Relaxed structures: Fm-3m RbCl(110) on F-43m InSb(110)

1 cell of RbCl(110) on 1 of InSb(110), with [1-10] along [1-10]; the film is strained by −0.4% and −0.4% in the plane and +0.4% along its normal. The learned potential PET-MAD placed the film on the substrate, for up to three pairs of terminations. DFT then relaxed up to 6 Å on each side of the interface, with the rest of the substrate held and the rest of the film rigid, and the same atoms of each slab alone.

The interface (8 Cl, 10 In, 8 Rb and 10 Sb atoms), relaxed in r2SCAN+rVV10:
36
Lattice="4.6157 0 0 0 6.5275 0 0 0 53.76" pbc="T T F"
Sb 0 5.098 7.009
In 2.305 3.734 7.826
In 0.006 6.472 9.509
Sb 2.314 1.583 9.604
In 2.308 3.264 11.878
Sb 0 4.896 11.878
In 0 0 14.186
Sb 2.308 1.632 14.186
In 2.308 3.264 16.494
Sb 0 4.896 16.494
In 0 0 18.802
Sb 2.308 1.632 18.802
In 2.308 3.264 21.109
Sb 0 4.896 21.109
In 0 0 23.417
Sb 2.308 1.632 23.417
In 2.303 3.227 25.742
Sb 4.612 4.858 25.716
In 4.612 0.263 27.752
Sb 2.305 1.812 28.15
Cl 4.612 5.954 30.406
Rb 4.615 2.801 30.71
Rb 2.302 6.043 32.773
Cl 2.307 2.775 32.945
Rb 4.614 2.773 35.185
Cl 4.614 6.037 35.185
Cl 2.306 2.773 37.512
Rb 2.306 6.037 37.512
Rb 4.614 2.773 39.838
Cl 4.614 6.037 39.838
Cl 2.306 2.773 42.164
Rb 2.306 6.037 42.164
Rb 0.003 2.778 44.516
Cl 4.611 6.041 44.547
Cl 2.315 2.771 46.748
Rb 2.3 6.036 46.743

The strained slab of Fm-3m RbCl(110) alone (8 Cl and 8 Rb atoms), relaxed in r2SCAN+rVV10:
16
Lattice="4.6157 0 0 0 6.5275 0 0 0 30.24" pbc="T T F"
Cl 4.613 6.013 7.044
Rb 0.001 2.742 7.056
Cl 2.309 2.75 9.257
Rb 2.303 6.014 9.272
Rb 4.615 2.761 11.633
Cl 4.615 6.024 11.633
Cl 2.307 2.761 13.959
Rb 2.307 6.024 13.959
Rb 4.615 2.761 16.285
Cl 4.615 6.024 16.285
Cl 2.307 2.761 18.612
Rb 2.307 6.024 18.612
Rb 0.004 2.765 20.964
Cl 4.612 6.028 20.995
Cl 2.316 2.759 23.196
Rb 2.301 6.024 23.19
